Relaxed point defects in SSe3Be4 (Pmn21)

Each is one defect in a periodic cell, named by the atoms that it adds and removes. Nearby atoms may have rearranged, and its site needn't be the most stable one. Unless it was free, the lattice is the bulk crystal's, which may come from another functional.

As in place of one Se atom (AsBe32S8Se23, charge +1, atomic moments summing to 1.3 μB), relaxed in r2SCAN:
64
Lattice="7.1751 6.2138 -5.9173 7.1751 -6.2138 -5.9173 -7.1751 6.2138 -5.9173" pbc="T T T"
Be 7.176 5.164 -15.613
Se 5.378 4.153 -14.791
Se 8.97 4.152 -14.792
Be 3.628 1.018 -12.76
Be 10.768 1.038 -12.675
Be 3.573 7.28 -12.677
Be 7.177 0.93 -12.567
Be 5.451 4.189 -12.563
Be 8.904 4.182 -12.561
Be 1.723 4.255 -12.618
Be 1.723 10.381 -12.569
Se 5.352 2.073 -11.826
Se 8.965 2.068 -11.828
S -0.001 5.158 -11.829
Se 3.582 5.183 -11.819
S 7.173 5.171 -11.834
Se 1.788 8.271 -11.827
S 0.01 11.382 -11.829
As 1.833 2.065 -11.742
Be 7.162 -1.051 -9.709
Be 0 5.159 -9.697
Be 7.175 5.15 -9.711
Be 3.58 -0.936 -9.573
Be 10.77 -0.946 -9.593
Be -1.851 2.037 -9.576
Be 5.31 2.037 -9.576
Be 9.028 2.037 -9.59
Be 3.584 5.262 -9.574
Be -1.844 8.26 -9.607
Be 1.856 8.255 -9.588
Be 1.862 2.043 -9.538
Se 5.373 -2.059 -8.877
Se 8.968 -2.06 -8.895
Se -0.009 1.007 -8.859
Se 7.172 1.011 -8.876
S 10.76 1.045 -8.876
Se -1.801 4.156 -8.871
Se 1.793 4.168 -8.853
Se 5.38 4.153 -8.868
Se 8.97 4.15 -8.878
Se -0.002 7.225 -8.872
S 3.587 7.258 -8.871
S 3.598 1.045 -8.845
Be 7.137 -5.317 -6.709
Be 3.591 1.054 -6.732
Be 5.437 -2.027 -6.645
Be -0.004 0.952 -6.629
Be 7.178 0.955 -6.644
Be -1.731 4.184 -6.649
Be 1.728 4.179 -6.63
Be 5.437 4.177 -6.642
Se 5.421 -4.14 -5.902
Se 3.585 -1.014 -5.915
Se -1.813 2.061 -5.912
Se 1.786 2.066 -5.918
Se 5.396 2.062 -5.916
Se -3.62 5.218 -5.905
S -0.012 5.169 -5.914
Se 3.588 5.206 -5.91
Be 3.584 -0.961 -3.688
Be -1.869 2.046 -3.677
Be 1.859 2.037 -3.695
Se -0.003 1.012 -2.981
S 3.599 1.042 -2.996

As in place of one Se atom (AsBe32S8Se23, charge +3), loosely relaxed in r2SCAN:
64
Lattice="7.1751 6.2138 -5.9173 7.1751 -6.2138 -5.9173 -7.1751 6.2138 -5.9173" pbc="T T T"
Be 7.181 5.182 -15.6
Se 5.37 4.17 -14.775
Se 8.958 4.151 -14.8
Be 1.622 4.521 -12.778
Be 3.529 7.505 -12.788
Be 10.736 1.04 -12.655
Be 5.47 4.225 -12.585
Be 8.871 4.176 -12.581
Be 1.685 10.397 -12.598
Se 8.903 2.059 -11.823
S 7.151 5.175 -11.841
Se 1.766 8.269 -11.829
Se 5.173 2.131 -11.704
Se 3.487 5.02 -11.725
As 2.702 2.515 -11.593
Be 7.119 -1.042 -9.704
Be -0.016 5.138 -9.687
Be 7.166 5.146 -9.715
Be 10.774 -0.935 -9.595
Be -1.818 2.033 -9.587
Be 9.01 2.042 -9.589
Be -1.841 8.282 -9.601
Be 1.868 8.268 -9.586
Be 3.566 -0.939 -9.541
Be 5.319 2.027 -9.402
Be 2.005 2.126 -9.404
Be 3.555 5.267 -9.432
Se 5.352 -2.075 -8.899
Se 8.95 -2.043 -8.936
Se 7.18 1.006 -8.867
Se 0.073 1.052 -8.931
S 10.765 1.06 -8.901
Se -1.813 4.142 -8.877
Se 8.953 4.148 -8.888
Se 0.002 7.218 -8.898
S 3.576 7.266 -8.855
S 3.628 1.011 -8.753
Se 1.767 4.199 -8.763
Se 5.369 4.158 -8.842
Be -3.415 7.11 -7.017
Be 0.314 6.91 -6.792
Be 5.401 -2.048 -6.682
Be 0.005 0.948 -6.672
Be 3.58 1.015 -6.65
Be -1.772 4.185 -6.674
Be 7.141 0.964 -6.637
Be 1.723 4.139 -6.557
Be 5.404 4.144 -6.611
Se 5.39 -4.148 -5.91
Se 3.561 -1.065 -5.921
S 7.134 -1.068 -5.909
Se -1.851 2.01 -5.923
Se 1.761 2.036 -5.874
Se 5.381 2.055 -5.888
S -0.055 5.125 -5.901
S 7.151 5.139 -5.901
Se 3.568 5.203 -5.891
Se -3.686 5.271 -5.905
Be 3.574 -1.005 -3.72
Be -1.89 2.036 -3.675
Be 1.845 2.027 -3.658
S 3.609 1.021 -3.066
Se -0.018 1.005 -2.952
Be -0.406 0.689 -0.873

As in place of one Se atom (AsBe32S8Se23, charge +2, atomic moments summing to 0.6 μB), loosely relaxed in r2SCAN:
64
Lattice="7.1751 6.2138 -5.9173 7.1751 -6.2138 -5.9173 -7.1751 6.2138 -5.9173" pbc="T T T"
Be 7.144 5.148 -15.602
Se 5.359 4.152 -14.795
Se 8.947 4.154 -14.772
Be 10.769 1.051 -12.678
Be 1.737 4.638 -12.715
Be 3.582 7.315 -12.697
Be 7.208 0.947 -12.589
Be 5.462 4.2 -12.581
Be 1.604 10.398 -12.578
Be 8.898 4.183 -12.546
Se 5.392 2.1 -11.818
Se 8.973 2.081 -11.827
Se 3.597 5.216 -11.83
S 7.167 5.174 -11.832
Se 1.809 8.315 -11.83
As 1.932 1.462 -11.646
Be 7.153 -1.038 -9.703
Be 0.032 5.164 -9.707
Be 7.163 5.151 -9.718
Be 10.77 -0.934 -9.613
Be -1.838 2.021 -9.595
Be 9.039 2.044 -9.594
Be 3.579 5.268 -9.578
Be -1.808 8.275 -9.625
Be 1.872 8.266 -9.587
Be 3.547 -0.903 -9.452
Be 1.912 1.957 -9.466
Be 5.323 2.041 -9.548
Se 8.963 -2.054 -8.884
Se 5.359 -2.047 -8.908
Se 7.188 1.022 -8.877
S 10.771 1.052 -8.889
Se 1.804 4.115 -8.903
Se -1.785 4.154 -8.891
Se 5.365 4.155 -8.885
Se 8.957 4.156 -8.87
Se 0.021 7.222 -8.884
S 3.588 7.259 -8.873
Se -0.009 0.988 -8.841
S 3.64 1.046 -8.75
Be -3.351 7.303 -6.981
Be -1.381 4.003 -6.785
Be 5.435 -2.037 -6.67
Be 3.606 1.041 -6.663
Be 1.756 4.159 -6.655
Be 5.363 4.15 -6.665
Be 0.012 0.938 -6.614
Be 7.183 1 -6.646
Se 5.443 -4.14 -5.914
Se 3.595 -1.036 -5.893
S 7.171 -1.036 -5.923
Se -1.812 2.086 -5.905
Se 1.789 2.066 -5.895
Se 5.403 2.066 -5.91
S 7.071 5.125 -5.911
S 0.018 5.186 -5.921
Se 3.563 5.212 -5.928
Se -3.952 5.528 -5.784
Be 3.568 -0.969 -3.674
Be 1.843 2.03 -3.672
Be -1.873 2.052 -3.661
S 3.624 1.048 -3.056
Se -0.014 1.004 -2.987
Be -0.101 0.822 -0.817

As in place of one Se atom (AsBe80S20Se59, charge -1), relaxed in r2SCAN:
160
Lattice="-14.3502 0 0 -7.1751 -6.2138 11.8346 -7.1751 12.4277 5.9173" pbc="T T T"
Be -7.175 -1.057 2.136
Be -14.351 -0.993 2.144
Be -9.038 2.029 2.248
Be -5.313 2.028 2.248
Be -10.781 -0.938 2.259
Be -3.57 -0.939 2.258
Be -16.15 2.002 2.26
Be -12.552 2.001 2.259
As -14.35 1.011 2.959
Se -7.175 1.009 2.965
S -10.753 1.053 2.958
S -3.598 1.052 2.959
Se -16.16 4.157 2.959
Se -12.54 4.156 2.96
Se -8.972 4.153 2.964
Se -5.378 4.153 2.964
Be -14.349 0.941 5.132
Be -17.922 1.062 5.08
Be -10.779 1.061 5.079
Be -17.939 7.268 5.091
Be -10.762 7.268 5.091
Be -16.068 -2.031 5.189
Be -12.633 -2.03 5.188
Be -8.912 -2.031 5.197
Be -5.439 -2.031 5.197
Be -7.175 0.95 5.203
Be -16.081 4.161 5.19
Be -12.619 4.161 5.191
Be -8.908 4.173 5.202
Be -5.442 4.173 5.202
Be -14.351 7.155 5.204
Be -7.175 7.163 5.209
Be -19.803 10.398 5.201
Be -16.088 10.395 5.204
Be -12.613 10.395 5.204
Be -8.896 10.397 5.201
S -14.35 -1.052 5.932
Se -17.934 -1.009 5.916
Se -10.767 -1.009 5.918
S -7.176 -1.046 5.916
Se -16.137 2.062 5.934
Se -12.562 2.062 5.934
Se -8.967 2.059 5.92
Se -5.384 2.059 5.92
Se -17.938 5.204 5.922
S -14.351 5.165 5.918
Se -10.762 5.204 5.922
S -7.175 5.167 5.919
Se -19.734 8.278 5.918
Se -16.139 8.278 5.922
Se -12.562 8.278 5.922
Se -8.967 8.277 5.918
Se -17.94 11.419 5.925
S -14.35 11.382 5.92
Se -10.76 11.419 5.923
S -7.174 11.375 5.904
Be -14.351 -1.062 8.039
Be -7.175 -1.056 8.045
Be -14.35 5.157 8.042
Be -7.175 5.164 8.049
Be -16.21 2.038 8.148
Be -12.49 2.038 8.148
Be -16.211 -4.175 8.154
Be -12.49 -4.175 8.154
Be -9.028 -4.175 8.155
Be -5.322 -4.175 8.154
Be -17.939 -0.948 8.153
Be -10.762 -0.948 8.154
Be -19.668 2.036 8.155
Be -9.032 2.036 8.155
Be -17.934 5.267 8.16
Be -10.766 5.267 8.16
Be -19.664 8.26 8.163
Be -16.206 8.253 8.163
Be -12.494 8.253 8.162
Be -9.037 8.261 8.164
Se -19.728 -2.061 8.874
Se -16.151 -2.064 8.882
Se -12.549 -2.064 8.882
Se -8.972 -2.062 8.874
S -17.939 1.044 8.877
Se -14.349 1.007 8.88
S -10.76 1.044 8.877
Se -7.174 1.01 8.878
Se -19.726 4.151 8.877
Se -16.147 4.152 8.88
Se -12.552 4.152 8.88
Se -8.973 4.151 8.877
Se -21.525 7.224 8.882
Se -14.349 7.221 8.88
S -17.934 7.255 8.878
S -10.765 7.255 8.878
Se -19.73 10.35 8.876
Se -16.152 10.366 8.876
Se -12.547 10.366 8.877
Se -8.97 10.351 8.877
Be -17.949 -5.153 11.007
Be -10.751 -5.152 11.007
Be -17.938 1.051 11.005
Be -10.762 1.051 11.004
Be -17.94 7.267 11.006
Be -10.76 7.267 11.006
Be -14.35 -5.263 11.122
Be -7.175 -5.265 11.139
Be -19.795 -2.049 11.118
Be -16.083 -2.039 11.12
Be -12.618 -2.039 11.12
Be -8.905 -2.049 11.118
Be -21.525 0.937 11.122
Be -14.35 0.947 11.114
Be -23.257 4.173 11.116
Be -19.794 4.173 11.116
Be -16.08 4.175 11.114
Be -12.62 4.176 11.115
Be -21.525 7.161 11.12
Be -14.351 7.163 11.119
Se -16.141 -4.153 11.837
Se -12.56 -4.153 11.837
Se -19.73 -4.146 11.824
Se -8.97 -4.146 11.825
S -21.525 -1.049 11.84
Se -17.938 -1.009 11.838
S -14.35 -1.044 11.838
Se -10.762 -1.009 11.838
Se -23.314 2.06 11.839
Se -19.736 2.06 11.839
Se -16.141 2.062 11.838
Se -12.559 2.062 11.838
S -21.525 5.164 11.836
Se -17.937 5.2 11.838
S -14.35 5.168 11.833
Se -10.763 5.2 11.839
Se -23.315 8.274 11.835
Se -19.736 8.274 11.834
Se -16.141 8.278 11.83
Se -12.56 8.277 11.83
Be -21.525 -1.073 13.98
Be -14.35 -1.055 13.97
Be -21.525 5.164 13.967
Be -14.35 5.172 13.965
Be -17.948 -0.946 14.086
Be -10.753 -0.946 14.086
Be -23.38 2.038 14.081
Be -19.671 2.038 14.081
Be -16.207 2.042 14.078
Be -12.494 2.042 14.077
Be -25.115 5.27 14.079
Be -17.935 5.27 14.079
Se -21.525 1.011 14.798
Se -14.35 1.016 14.801
S -25.116 1.054 14.795
S -17.935 1.054 14.795
Se -23.323 4.156 14.794
Se -19.726 4.156 14.794
Se -16.144 4.155 14.791
Se -12.554 4.155 14.79
Se -21.525 7.23 14.794
Se -14.35 7.232 14.797
S -25.114 7.262 14.79
S -17.936 7.262 14.79

As in place of one Se atom (AsBe80S20Se59, atomic moments summing to 0.6 μB), relaxed in r2SCAN:
160
Lattice="-14.3502 0 0 -7.1751 -6.2138 11.8346 -7.1751 12.4277 5.9173" pbc="T T T"
Be -7.176 -1.054 2.126
Be -10.745 -0.937 2.239
Be -3.608 -0.941 2.239
Be -16.24 1.954 2.219
Be -12.462 1.965 2.224
Be -9.016 2.037 2.239
Be -5.335 2.034 2.238
S -10.723 1.043 2.959
Se -7.175 1.007 2.964
S -3.627 1.039 2.96
As -14.343 1.082 3.023
Se -16.136 4.103 2.964
Se -12.556 4.114 2.964
Se -5.378 4.148 2.962
Se -8.97 4.15 2.962
Be -17.937 1.061 5.092
Be -10.763 1.061 5.091
Be -17.934 7.266 5.089
Be -10.766 7.266 5.09
Be -16.074 -2.018 5.207
Be -12.629 -2.016 5.208
Be -8.91 -2.034 5.201
Be -5.442 -2.034 5.201
Be -14.348 0.97 5.222
Be -7.175 0.951 5.205
Be -16.079 4.164 5.207
Be -12.619 4.165 5.206
Be -8.905 4.179 5.201
Be -5.445 4.179 5.201
Be -14.35 7.154 5.203
Be -7.175 7.167 5.2
Be -19.782 10.392 5.184
Be -16.079 10.39 5.196
Be -12.621 10.389 5.196
Be -8.918 10.391 5.184
Se -17.938 -1.006 5.923
S -14.352 -1.037 5.936
Se -10.764 -1.006 5.924
S -7.176 -1.045 5.914
Se -8.963 2.066 5.922
Se -5.387 2.066 5.923
Se -17.937 5.205 5.921
S -14.35 5.164 5.921
Se -10.762 5.205 5.921
S -7.175 5.176 5.919
Se -19.734 8.284 5.918
Se -16.138 8.276 5.917
Se -12.563 8.276 5.918
Se -8.967 8.283 5.918
Se -17.934 11.419 5.917
S -14.35 11.383 5.913
Se -10.766 11.418 5.917
S -7.175 11.382 5.882
Se -16.153 2.068 5.95
Se -12.546 2.069 5.951
Be -7.176 -1.054 8.044
Be -7.175 5.167 8.046
Be -21.534 11.334 7.96
Be -14.351 -1.049 8.058
Be -14.35 5.161 8.05
Be -16.205 -4.171 8.154
Be -12.496 -4.171 8.154
Be -9.033 -4.176 8.151
Be -5.317 -4.175 8.151
Be -17.94 -0.946 8.164
Be -10.761 -0.946 8.164
Be -19.671 2.039 8.16
Be -16.217 2.044 8.171
Be -12.483 2.044 8.171
Be -9.029 2.039 8.16
Be -17.942 5.274 8.161
Be -10.76 5.273 8.161
Be -19.674 8.264 8.151
Be -16.205 8.254 8.156
Be -12.497 8.252 8.156
Be -9.031 8.26 8.151
Se -19.729 -2.063 8.876
Se -16.149 -2.06 8.882
Se -12.552 -2.06 8.882
Se -8.971 -2.064 8.876
S -17.944 1.046 8.885
Se -14.35 1.019 8.888
S -10.756 1.046 8.885
Se -7.175 1.01 8.881
Se -19.729 4.157 8.878
Se -16.151 4.162 8.884
Se -12.55 4.161 8.884
Se -8.97 4.157 8.878
Se -21.525 7.243 8.876
Se -14.351 7.228 8.88
S -17.942 7.276 8.876
S -10.76 7.273 8.877
Se -19.739 10.417 8.875
Se -16.145 10.363 8.878
Se -12.557 10.361 8.878
Se -8.969 10.407 8.875
Be -17.934 -5.156 10.994
Be -10.767 -5.158 10.993
Be -17.942 1.052 11.011
Be -10.758 1.052 11.011
Be -17.942 7.274 11.006
Be -10.76 7.274 11.006
Be -14.35 -5.263 11.117
Be -7.173 -5.247 11.11
Be -19.791 -2.043 11.115
Be -16.081 -2.035 11.119
Be -12.619 -2.035 11.119
Be -8.908 -2.043 11.115
Be -21.525 0.942 11.122
Be -14.35 0.951 11.123
Be -23.255 4.178 11.116
Be -19.796 4.178 11.116
Be -16.083 4.178 11.119
Be -12.617 4.179 11.119
Be -21.526 7.168 11.118
Be -14.35 7.159 11.12
Se -19.722 -4.157 11.821
Se -8.977 -4.159 11.82
Se -16.138 -4.149 11.832
Se -12.562 -4.15 11.833
S -21.525 -1.054 11.834
Se -17.939 -1.014 11.842
S -14.349 -1.043 11.838
Se -10.76 -1.015 11.843
Se -23.312 2.063 11.84
Se -19.738 2.063 11.84
Se -16.143 2.062 11.84
Se -12.557 2.062 11.841
S -21.525 5.173 11.834
Se -17.941 5.206 11.836
S -14.35 5.166 11.837
Se -10.759 5.206 11.837
Se -23.312 8.288 11.831
Se -19.739 8.289 11.83
Se -16.141 8.278 11.829
Se -12.561 8.278 11.829
Be -21.523 -1.085 13.965
Be -14.349 -1.055 13.966
Be -21.525 5.161 13.963
Be -14.35 5.162 13.962
Be -17.94 -0.962 14.081
Be -10.758 -0.968 14.08
Be -23.377 2.03 14.077
Be -19.674 2.03 14.078
Be -16.211 2.033 14.075
Be -12.489 2.031 14.075
Be -25.107 5.269 14.073
Be -17.943 5.269 14.073
S -25.105 1.033 14.795
Se -21.525 0.989 14.797
S -17.942 1.037 14.795
Se -14.349 1.011 14.795
Se -23.32 4.148 14.792
Se -19.728 4.148 14.792
Se -16.152 4.152 14.786
Se -12.546 4.151 14.787
Se -21.525 7.227 14.793
Se -14.349 7.229 14.791
S -25.109 7.262 14.785
S -17.942 7.262 14.784
